Relaxed structures from a DFT study of an adlayer of Cp on Al-terminated γ-TiAl(110)

They can include metastable forms and reference structures, such as a clean host or a free molecule. Learned potentials proposed many of the starting structures, and made any amorphous part.

A slab (Al48C35H35Ti36), relaxed in rev-vdW-DF2 with the first 48 atoms held:
154
Lattice="12.1905 0 0 -4.0635 11.2331 0 0 0 27.5" pbc="T T F"
Al 0 1.404 6
Al 4.064 1.404 6
Al 8.127 1.404 6
Al 0 4.212 6
Al 4.064 4.212 6
Al 8.127 4.212 6
Al 0 7.021 6
Al 4.064 7.021 6
Al 8.127 7.021 6
Al 0 9.829 6
Al 4.064 9.829 6
Al 8.127 9.829 6
Ti 2.032 0 7.404
Ti 6.095 0 7.404
Ti 10.159 0 7.404
Ti 2.032 2.808 7.404
Ti 6.095 2.808 7.404
Ti 10.159 2.808 7.404
Ti -2.032 5.617 7.404
Ti 2.032 5.617 7.404
Ti 6.095 5.617 7.404
Ti -2.032 8.425 7.404
Ti 2.032 8.425 7.404
Ti 6.095 8.425 7.404
Al 0 1.404 8.808
Al 4.064 1.404 8.808
Al 8.127 1.404 8.808
Al 0 4.212 8.808
Al 4.064 4.212 8.808
Al 8.127 4.212 8.808
Al 0 7.021 8.808
Al 4.064 7.021 8.808
Al 8.127 7.021 8.808
Al 0 9.829 8.808
Al 4.064 9.829 8.808
Al 8.127 9.829 8.808
Ti 2.032 0 10.212
Ti 6.095 0 10.212
Ti 10.159 0 10.212
Ti 2.032 2.808 10.212
Ti 6.095 2.808 10.212
Ti 10.159 2.808 10.212
Ti -2.032 5.617 10.212
Ti 2.032 5.617 10.212
Ti 6.095 5.617 10.212
Ti -2.032 8.425 10.212
Ti 2.032 8.425 10.212
Ti 6.095 8.425 10.212
Al 4.072 1.392 11.613
Al 8.121 1.386 11.591
Al 4.061 4.222 11.611
Al 8.143 4.212 11.567
Al -0.016 7.044 11.643
Al 4.055 7.024 11.629
Al 8.144 7.054 11.6
Al 4.046 9.8 11.614
Al 8.136 9.889 11.615
Al 0.006 1.436 11.686
Al -0.01 4.199 11.674
Al -0.019 9.821 11.695
Ti 6.172 2.802 12.929
Ti 10.08 0.042 13.008
Ti 1.998 5.641 13.008
Ti 6.197 5.636 12.967
Ti 10.088 5.613 12.988
Ti -2.126 8.49 13.043
Ti 6.123 8.467 12.98
Ti 2.06 11.159 13.013
Ti 2.07 0.13 13.133
Ti 10.07 2.795 13.07
Ti 2.071 2.874 13.129
Ti 2.066 8.381 13.274
Al 4.34 4.247 14.291
Al 8.098 4.205 14.292
Al 8.032 9.919 14.289
Al 4.414 1.415 14.372
Al -0.128 6.989 14.373
Al 4.383 6.977 14.42
Al 4.191 9.843 14.427
Al -0.194 4.083 14.631
Al -0.093 9.854 14.635
Al 7.952 1.446 14.652
Al 8.001 7.089 14.697
C 2.354 1.617 15.093
H 1.676 0.737 15.23
Al 10.898 1.299 15.219
C 1.66 2.998 15.227
C 2.791 3.887 15.731
H 0.916 2.861 16.034
H 2.494 4.851 16.149
H 1.981 6.783 16.141
C 3.4 1.696 16.211
C 2.844 7.431 16.211
C 2.786 8.849 16.226
H 1.878 9.433 16.154
H 9.021 5.871 16.449
C 3.632 3.015 16.536
H -1.435 6.806 16.482
H -0.61 8.655 16.548
H -2.79 10.144 16.497
C 4.165 7.048 16.625
C 4.073 9.339 16.628
C 7.969 1.524 16.733
H -1.386 4.214 16.705
C -0.442 4.782 16.714
C 8.21 6.57 16.726
H 3.792 0.843 16.763
H 6.518 5.071 16.795
C -0.574 6.245 16.842
C -0.59 9.734 16.772
H 8.882 0.918 16.883
H 4.484 6.043 16.89
C 4.906 8.227 16.858
H 0.376 1.125 17.041
H 7.317 9.957 16.984
H 4.309 10.345 16.959
C -1.913 10.263 17.127
H 2.288 11.19 17.065
C 11.478 1.002 17.197
H 4.401 3.345 17.238
H 5.945 8.268 17.169
C 6.766 0.921 17.327
H 8.89 3.54 17.263
C 7.037 5.887 17.292
C 8.07 2.837 17.391
C 7.009 10.849 17.527
C 0.54 4.425 17.728
H -2.723 8.191 17.727
C 0.285 6.681 17.844
C 8.6 7.54 17.764
H 0.894 3.419 17.949
C 0.236 10.058 17.954
H 1.266 9.751 18.117
C 6.22 1.792 18.232
H 0.392 7.703 18.197
C 10.915 1.802 18.306
C 7.033 2.974 18.28
H 11.023 2.873 18.435
C 0.988 5.561 18.369
C -1.867 10.868 18.356
C 6.753 6.423 18.519
C 6.245 10.861 18.664
H 5.312 1.619 18.809
C 7.717 7.458 18.808
H 1.365 0.114 18.872
H 6.866 3.83 18.929
C -0.527 10.736 18.869
C 10.217 0.98 19.147
H 1.751 5.599 19.146
H 5.793 9.989 19.137
H 5.921 6.144 19.169
H 7.743 8.067 19.711
H -0.184 11.1 19.838
H 9.658 1.298 20.026

A slab (Al48C35H35Ti36), relaxed in rev-vdW-DF2 with the first 48 atoms held:
154
Lattice="12.1905 0 0 -4.0635 11.2331 0 0 0 27.5" pbc="T T F"
Al 0 1.404 6
Al 4.064 1.404 6
Al 8.127 1.404 6
Al 0 4.212 6
Al 4.064 4.212 6
Al 8.127 4.212 6
Al 0 7.021 6
Al 4.064 7.021 6
Al 8.127 7.021 6
Al 0 9.829 6
Al 4.064 9.829 6
Al 8.127 9.829 6
Ti 2.032 0 7.404
Ti 6.095 0 7.404
Ti 10.159 0 7.404
Ti 2.032 2.808 7.404
Ti 6.095 2.808 7.404
Ti 10.159 2.808 7.404
Ti -2.032 5.617 7.404
Ti 2.032 5.617 7.404
Ti 6.095 5.617 7.404
Ti -2.032 8.425 7.404
Ti 2.032 8.425 7.404
Ti 6.095 8.425 7.404
Al 0 1.404 8.808
Al 4.064 1.404 8.808
Al 8.127 1.404 8.808
Al 0 4.212 8.808
Al 4.064 4.212 8.808
Al 8.127 4.212 8.808
Al 0 7.021 8.808
Al 4.064 7.021 8.808
Al 8.127 7.021 8.808
Al 0 9.829 8.808
Al 4.064 9.829 8.808
Al 8.127 9.829 8.808
Ti 2.032 0 10.212
Ti 6.095 0 10.212
Ti 10.159 0 10.212
Ti 2.032 2.808 10.212
Ti 6.095 2.808 10.212
Ti 10.159 2.808 10.212
Ti -2.032 5.617 10.212
Ti 2.032 5.617 10.212
Ti 6.095 5.617 10.212
Ti -2.032 8.425 10.212
Ti 2.032 8.425 10.212
Ti 6.095 8.425 10.212
Al 8.085 1.343 11.576
Al 4.046 1.375 11.612
Al 8.102 4.207 11.557
Al 4.07 4.251 11.611
Al 4.12 6.998 11.635
Al 8.142 7.049 11.594
Al 4.081 9.823 11.582
Al 8.15 9.895 11.633
Al 0.014 1.466 11.723
Al -0.007 4.247 11.659
Al -0.04 9.794 11.7
Al -0.027 7.027 11.763
Ti 6.103 2.71 12.913
Ti 2.207 8.382 12.933
Ti 10.106 0.033 13.017
Ti 9.946 2.765 12.963
Ti 6.202 5.623 12.965
Ti 9.989 5.595 13.047
Ti 6.167 8.462 12.989
Ti 2.078 0.112 13.108
Ti 2.096 2.976 13.098
Ti 2.004 11.101 13.054
Ti 2.127 5.787 13.228
Ti -2.169 8.455 13.169
Al -0.369 4.023 14.288
Al 4.422 4.238 14.319
Al 8.031 9.963 14.338
Al 4.217 1.411 14.4
Al 7.975 4.136 14.437
Al 4.255 9.799 14.381
Al 7.982 1.354 14.514
Al 4.82 6.981 14.715
Al 8.054 6.964 14.775
H 1.166 9.579 14.896
Al -0.993 6.891 15.045
C 2.231 7.551 15.03
C 2.178 9.112 14.997
C 1.37 3.206 15.086
Al 10.849 1.364 15.164
C 2.145 1.872 15.152
H 1.536 0.965 15.349
C 2.489 4.213 15.302
Al -1.266 9.787 15.286
H 1.271 7.131 15.418
H 2.127 5.208 15.603
H 0.713 3.243 15.991
C 3.34 7.284 16.074
C 3.169 2.17 16.23
C 2.934 9.575 16.193
C 3.361 3.542 16.303
C 8.014 3.422 16.527
H 8.925 4.025 16.597
H 6.006 8.38 16.578
H 2.897 10.595 16.559
C 8.058 1.958 16.69
H 3.234 6.385 16.688
H 8.648 8.177 16.764
C 3.544 8.517 16.811
H 8.979 1.412 16.89
C 7.968 7.326 16.94
H 6.796 10.143 16.852
H 0.219 1.101 17.041
H 3.52 1.44 16.963
H 3.958 4.073 17.043
H -1.367 4.378 17.033
C 6.78 3.856 17.075
H 6.415 4.88 17.058
C -0.633 6.523 17.09
C 11.313 1.117 17.185
C 6.561 7.662 17.177
C -0.58 5.074 17.317
C 6.885 1.613 17.41
H -1.579 7.01 17.37
C -1.145 9.898 17.371
H -1.159 8.806 17.485
C 6.64 11.031 17.457
C 6.101 2.75 17.606
H 4.163 8.614 17.701
H 6.644 0.63 17.807
C 0.567 7.042 17.759
H 0.835 8.09 17.849
H 1.064 10.259 17.774
H -3.327 10.227 17.915
C 0.582 4.769 17.991
C -2.292 10.534 18.038
C 0.034 10.532 17.99
H 5.141 2.762 18.117
C 8.322 6.462 18.073
C 10.871 1.945 18.322
H 0.928 3.775 18.277
C 1.285 5.99 18.268
H 9.294 6.022 18.274
C 6.115 7.001 18.302
H -1.031 2.971 18.51
C 5.877 11.106 18.594
H 5.104 7.009 18.71
H 2.226 6.061 18.815
C 2.23 0.249 18.917
C 3.674 0.24 18.892
C 7.219 6.28 18.869
H 5.301 10.29 19.032
C 10.057 1.202 19.135
H 4.316 0.873 19.506
H 1.609 0.876 19.556
H 7.174 5.656 19.761
H 9.564 1.56 20.038

A slab (Al48C40H40Ti36), relaxed in rev-vdW-DF2 with the first 48 atoms held:
164
Lattice="12.1905 0 0 -4.0635 11.2331 0 0 0 27.5" pbc="T T F"
Al 0 1.404 6
Al 4.064 1.404 6
Al 8.127 1.404 6
Al 0 4.212 6
Al 4.064 4.212 6
Al 8.127 4.212 6
Al 0 7.021 6
Al 4.064 7.021 6
Al 8.127 7.021 6
Al 0 9.829 6
Al 4.064 9.829 6
Al 8.127 9.829 6
Ti 2.032 0 7.404
Ti 6.095 0 7.404
Ti 10.159 0 7.404
Ti 2.032 2.808 7.404
Ti 6.095 2.808 7.404
Ti 10.159 2.808 7.404
Ti -2.032 5.617 7.404
Ti 2.032 5.617 7.404
Ti 6.095 5.617 7.404
Ti -2.032 8.425 7.404
Ti 2.032 8.425 7.404
Ti 6.095 8.425 7.404
Al 0 1.404 8.808
Al 4.064 1.404 8.808
Al 8.127 1.404 8.808
Al 0 4.212 8.808
Al 4.064 4.212 8.808
Al 8.127 4.212 8.808
Al 0 7.021 8.808
Al 4.064 7.021 8.808
Al 8.127 7.021 8.808
Al 0 9.829 8.808
Al 4.064 9.829 8.808
Al 8.127 9.829 8.808
Ti 2.032 0 10.212
Ti 6.095 0 10.212
Ti 10.159 0 10.212
Ti 2.032 2.808 10.212
Ti 6.095 2.808 10.212
Ti 10.159 2.808 10.212
Ti -2.032 5.617 10.212
Ti 2.032 5.617 10.212
Ti 6.095 5.617 10.212
Ti -2.032 8.425 10.212
Ti 2.032 8.425 10.212
Ti 6.095 8.425 10.212
Al 0.018 1.379 11.644
Al 4.066 1.418 11.622
Al -0.01 4.217 11.617
Al 8.156 4.2 11.637
Al 4.082 6.995 11.644
Al 8.129 7.034 11.623
Al 0.029 9.816 11.637
Al 4.054 9.833 11.617
Al 8.129 1.402 11.652
Al 4.07 4.205 11.67
Al 0.002 7.019 11.652
Al 8.133 9.821 11.669
Ti 6.079 0.036 13.046
Ti 10.135 -0.001 12.958
Ti 2.003 2.826 13.033
Ti 6.118 2.819 12.984
Ti 10.126 2.773 13.042
Ti 2.008 5.616 12.958
Ti 10.142 5.652 13.047
Ti -2.009 8.436 12.984
Ti 1.999 8.389 13.043
Ti 6.067 8.442 13.034
Ti 6.086 5.578 13.051
Ti -2.041 11.195 13.05
Al 4.055 1.459 14.314
Al -0.03 4.233 14.319
Al 8.119 7.076 14.315
Al 4.034 9.849 14.319
Al 0.233 1.438 14.463
Al 8.372 4.282 14.47
Al 4.297 7.054 14.464
Al 0.246 9.899 14.47
H 9.387 0.323 14.696
H 1.26 5.939 14.697
C 10.061 1.28 14.779
H 5.535 3.097 14.808
C 6.114 4.11 14.848
C 1.933 6.896 14.779
H -2.593 8.715 14.807
C -2.013 9.728 14.846
H 4.111 4.743 15.117
H 8.174 10.36 15.116
H 8.127 2.025 15.192
C 9.185 2.417 15.171
C 5.137 5.19 15.158
H -0.002 7.641 15.191
C 1.057 8.032 15.172
C -2.99 10.807 15.157
Al 6.396 0.364 15.645
Al 2.376 3.21 15.594
Al -1.732 5.981 15.647
Al 6.438 8.826 15.596
C 11.052 1.114 15.913
C 2.925 6.73 15.913
C 7.093 4.102 16.015
C -1.034 9.72 16.013
H 11.202 0.102 16.313
H 3.075 5.718 16.312
C 1.515 0.166 16.444
C 5.578 5.781 16.445
C 9.731 2.915 16.465
H 7.27 3.131 16.492
C 1.601 8.529 16.467
H -0.858 8.748 16.49
C 10.75 2.135 16.89
C 6.684 5.164 16.909
C 2.621 7.75 16.891
C -1.443 10.782 16.907
H 0.982 0.954 16.966
H 9.314 3.752 17.011
H 5.046 6.57 16.967
H 1.184 9.366 17.013
C 2.553 3.118 17.649
H -0.763 4.969 17.601
H 3.296 10.572 17.595
C 6.701 0.217 17.695
H 2.566 2.025 17.744
H 4.789 3.467 17.732
C -1.429 5.841 17.699
H 6.632 7.641 17.746
C 6.616 8.734 17.651
H 8.852 9.088 17.726
H 8.326 1.788 17.843
H 11.275 2.237 17.84
H 7.191 5.413 17.839
H 3.146 7.852 17.841
H -0.935 11.032 17.836
H 0.183 7.425 17.854
C 3.795 3.807 18.012
C 7.859 9.426 18.01
C 7.353 1.443 18.181
C -0.789 7.072 18.189
H 0.441 3.593 18.341
C 1.489 3.872 18.327
C 5.555 9.486 18.335
H 4.507 9.205 18.354
C 5.522 0.064 18.566
H 8.935 4.804 18.588
C 9.581 5.677 18.567
H 0.804 10.429 18.589
C 3.479 4.904 18.777
C 7.544 10.521 18.777
C 2.053 4.949 18.966
C 6.119 10.563 18.973
H 0.128 0.008 19.183
C 6.573 2.005 19.158
H 4.19 5.624 19.185
C -1.575 7.626 19.165
C 5.44 1.146 19.4
C 9.489 6.758 19.403
H 9.641 0.089 19.537
H 1.511 5.71 19.526
H 6.778 2.935 19.69
H -1.379 8.556 19.699
H 4.663 1.328 20.142
H 8.709 6.931 20.144

A slab (Al48C40H40Ti36), relaxed in rev-vdW-DF2 with the first 48 atoms held:
164
Lattice="12.1905 0 0 -4.0635 11.2331 0 0 0 27.5" pbc="T T F"
Al 0 1.404 6
Al 4.064 1.404 6
Al 8.127 1.404 6
Al 0 4.212 6
Al 4.064 4.212 6
Al 8.127 4.212 6
Al 0 7.021 6
Al 4.064 7.021 6
Al 8.127 7.021 6
Al 0 9.829 6
Al 4.064 9.829 6
Al 8.127 9.829 6
Ti 2.032 0 7.404
Ti 6.095 0 7.404
Ti 10.159 0 7.404
Ti 2.032 2.808 7.404
Ti 6.095 2.808 7.404
Ti 10.159 2.808 7.404
Ti -2.032 5.617 7.404
Ti 2.032 5.617 7.404
Ti 6.095 5.617 7.404
Ti -2.032 8.425 7.404
Ti 2.032 8.425 7.404
Ti 6.095 8.425 7.404
Al 0 1.404 8.808
Al 4.064 1.404 8.808
Al 8.127 1.404 8.808
Al 0 4.212 8.808
Al 4.064 4.212 8.808
Al 8.127 4.212 8.808
Al 0 7.021 8.808
Al 4.064 7.021 8.808
Al 8.127 7.021 8.808
Al 0 9.829 8.808
Al 4.064 9.829 8.808
Al 8.127 9.829 8.808
Ti 2.032 0 10.212
Ti 6.095 0 10.212
Ti 10.159 0 10.212
Ti 2.032 2.808 10.212
Ti 6.095 2.808 10.212
Ti 10.159 2.808 10.212
Ti -2.032 5.617 10.212
Ti 2.032 5.617 10.212
Ti 6.095 5.617 10.212
Ti -2.032 8.425 10.212
Ti 2.032 8.425 10.212
Ti 6.095 8.425 10.212
Al 0.024 1.391 11.637
Al 4.062 1.409 11.623
Al 0 4.218 11.623
Al 8.151 4.199 11.638
Al 4.087 7.009 11.635
Al 8.127 7.026 11.622
Al 0.023 9.816 11.636
Al 4.063 9.836 11.623
Al 8.128 1.4 11.66
Al 4.063 4.208 11.657
Al 0.001 7.016 11.659
Al 8.128 9.825 11.658
Ti 10.156 0.012 12.963
Ti 6.088 2.822 12.961
Ti 10.129 2.775 13.045
Ti 2.03 5.628 12.965
Ti 6.061 5.588 13.039
Ti -2.037 8.435 12.963
Ti 2 8.396 13.041
Ti -2.067 11.202 13.044
Ti 6.089 0.023 13.063
Ti 2.023 2.828 13.059
Ti -2.038 5.636 13.059
Ti 6.09 8.448 13.06
Al 4.075 1.424 14.326
Al 0.014 4.234 14.323
Al 8.138 7.041 14.322
Al 4.077 9.854 14.324
Al 8.345 4.258 14.448
Al 4.275 7.074 14.44
Al 0.203 9.878 14.438
Al 0.209 1.454 14.453
H 9.484 0.296 14.741
H 5.406 3.116 14.738
H -2.71 8.725 14.743
C 10.097 1.293 14.805
C 6.024 4.109 14.793
H 1.374 5.921 14.755
C 1.983 6.919 14.807
C -2.093 9.718 14.805
H 8.115 1.965 15.137
H 4.049 4.793 15.148
C 5.09 5.215 15.144
C 1.041 8.024 15.141
C 9.154 2.391 15.152
H 0.004 7.594 15.15
H 8.123 10.399 15.151
C -3.029 10.823 15.151
Al 6.41 0.233 15.703
Al 2.355 3.063 15.685
Al -1.705 5.872 15.68
Al 6.42 8.673 15.69
C 7.014 4.03 15.941
C 11.079 1.215 15.96
C 2.968 6.86 15.961
C -1.107 9.642 15.955
C 1.539 0.157 16.43
H 11.237 0.222 16.397
C 9.642 2.947 16.443
H 7.157 3.037 16.382
C 5.598 5.777 16.423
H 3.126 5.876 16.419
C 1.546 8.61 16.411
H -0.946 8.652 16.399
C 10.709 2.254 16.895
C 6.665 5.081 16.871
C 2.618 7.927 16.87
H 1.057 9.423 16.932
C -1.456 10.696 16.881
H 1.062 0.975 16.958
H 9.164 3.764 16.972
H 5.125 6.594 16.954
H 3.352 2.046 17.697
C 2.702 2.935 17.734
H -0.757 4.793 17.678
C -1.357 5.714 17.726
H 7.437 7.666 17.697
C 6.77 8.543 17.742
H 3.415 10.547 17.729
C 6.755 0.146 17.76
H 11.225 2.453 17.832
H 4.317 4.516 17.813
H 7.189 5.284 17.802
H 0.338 7.212 17.763
H 3.146 8.152 17.794
H 8.356 10.155 17.816
H -0.923 10.904 17.807
H 8.235 1.854 17.854
C 3.328 4.201 18.133
C -0.661 6.949 18.1
C 7.374 9.82 18.14
C 7.272 1.46 18.166
C 1.475 2.862 18.542
C 9.614 5.713 18.545
H 0.825 1.994 18.614
H 8.923 4.879 18.636
H 4.917 7.562 18.633
C 5.551 8.443 18.558
H 0.896 10.283 18.639
C 1.475 11.201 18.57
C 6.379 2.044 19.031
C 2.489 4.86 18.998
C -1.457 7.662 18.964
C 6.527 10.46 19.012
C 9.551 6.894 19.245
C 5.311 1.115 19.289
C 1.345 4.027 19.258
C 5.402 9.604 19.277
H 2.658 5.842 19.439
H -1.236 8.642 19.388
H 10.742 0.213 19.452
H 6.463 3.038 19.472
H 0.523 4.281 19.928
H 8.75 7.199 19.919
H 4.472 1.295 19.962
H 4.581 9.838 19.955
